Relaxed crystal structures

AlPS4 (P-42c), relaxed in r2SCAN+D4:
{"group": "P-42c", "cell": {"a": 5.672, "c": 9.068}, "sites": [["Al", "2a", 0, 0, 0.25], ["P", "2b", 0.5, 0, 0.25], ["S", "8n", 0.2038, 0.2763, 0.6247]]}

AlPO4 (C2221), relaxed in r2SCAN+D4:
{"group": "C222_1", "cell": {"a": 6.988, "b": 6.972, "c": 6.829}, "sites": [["Al", "4b", 0, 0.1884, 0.25], ["P", "4a", 0.314, 0, 0], ["O", "8c", 0.1903, 0.0437, 0.1793], ["O", "8c", 0.4401, 0.1726, 0.9524]]}

AlOBr (Pmmn), relaxed in r2SCAN+D4:
{"group": "Pmmn", "origin": 2, "cell": {"a": 3.607, "b": 3.279, "c": 8.383}, "sites": [["Al", "2b", 0.25, 0.75, 0.097], ["O", "2a", 0.25, 0.25, 0.9585], ["Br", "2a", 0.25, 0.25, 0.3153]]}

AlSbO4 (P-421m), relaxed in r2SCAN+D4:
{"group": "P-42_1m", "cell": {"a": 4.526, "c": 5.947}, "sites": [["Al", "2c", 0, 0.5, 0.1183], ["Sb", "2c", 0, 0.5, 0.6375], ["O", "4e", 0.3, 0.8, 0.1177], ["O", "4e", 0.3104, 0.8104, 0.629]]}

CuAlBr4 (P-42c), relaxed in r2SCAN+D4:
{"group": "P-42c", "cell": {"a": 5.674, "c": 10.559}, "sites": [["Cu", "2e", 0, 0, 0], ["Al", "2b", 0.5, 0, 0.25], ["Br", "8n", 0.2663, 0.244, 0.1264]]}

CuHgAlCl6 (C2), relaxed in r2SCAN+D4:
{"group": "C2", "cell": {"a": 5.254, "b": 16.701, "c": 5.232, "beta": 92.25}, "sites": [["Cu", "2a", 0, 0.9835, 0], ["Al", "2b", 0, 0.4854, 0.5], ["Hg", "2b", 0, 0.7382, 0.5], ["Cl", "4c", 0.2634, 0.0629, 0.2623], ["Cl", "4c", 0.266, 0.9111, 0.7353], ["Cl", "4c", 0.7969, 0.2384, 0.1969]]}

CuHgAlCl6 (C2), relaxed in r2SCAN+D4:
{"group": "C2", "cell": {"a": 5.794, "b": 16.386, "c": 5.035, "beta": 92.75}, "sites": [["Al", "2a", 0, 0, 0], ["Cu", "2a", 0, 0.5119, 0], ["Hg", "2a", 0, 0.2532, 0], ["Cl", "4c", 0.2273, 0.0776, 0.2427], ["Cl", "4c", 0.2257, 0.9276, 0.7679], ["Cl", "4c", 0.7177, 0.2534, 0.3004]]}

CuHgAlBr6 (P1), relaxed in r2SCAN+D4:
{"group": "P1", "cell": {"a": 5.525, "b": 5.525, "c": 9.405, "alpha": 90.93, "beta": 71.52, "gamma": 91.82}, "sites": [["Cu", "1a", 0, 0, 0], ["Al", "1a", 0.4952, 0.5013, 0.003], ["Hg", "1a", 0.2304, 0.4996, 0.5053], ["Br", "1a", 0.1713, 0.262, 0.1613], ["Br", "1a", 0.6517, 0.7431, 0.1605], ["Br", "1a", 0.3427, 0.739, 0.8493], ["Br", "1a", 0.8168, 0.2609, 0.8506], ["Br", "1a", 0.5145, 0.1961, 0.533], ["Br", "1a", 0.9449, 0.8036, 0.4804]]}

CuHgAlBr6 (C2), relaxed in r2SCAN+D4:
{"group": "C2", "cell": {"a": 5.805, "b": 15.94, "c": 5.935, "beta": 91.2}, "sites": [["Cu", "2a", 0, 0, 0], ["Hg", "2b", 0, 0.1211, 0.5], ["Al", "2b", 0, 0.8409, 0.5], ["Br", "4c", 0.2745, 0.0934, 0.1959], ["Br", "4c", 0.2663, 0.2645, 0.7318], ["Br", "4c", 0.7367, 0.4245, 0.7307]]}

CuHgAlCl6 (C2), relaxed in r2SCAN+D4:
{"group": "C2", "cell": {"a": 5.381, "b": 15.375, "c": 5.59, "beta": 92.56}, "sites": [["Cu", "2a", 0, 0, 0], ["Hg", "2b", 0, 0.117, 0.5], ["Al", "2b", 0, 0.8416, 0.5], ["Cl", "4c", 0.2781, 0.0954, 0.1979], ["Cl", "4c", 0.2691, 0.2676, 0.724], ["Cl", "4c", 0.7339, 0.4246, 0.7309]]}

CuHgAlBr6 (C2), relaxed in r2SCAN+D4:
{"group": "C2", "cell": {"a": 6.102, "b": 16.364, "c": 5.561, "beta": 93.53}, "sites": [["Cu", "2a", 0, 0, 0], ["Hg", "2a", 0, 0.6286, 0], ["Al", "2b", 0, 0.8416, 0.5], ["Br", "4c", 0.2092, 0.0922, 0.2732], ["Br", "4c", 0.731, 0.2651, 0.2755], ["Br", "4c", 0.7368, 0.4211, 0.7484]]}
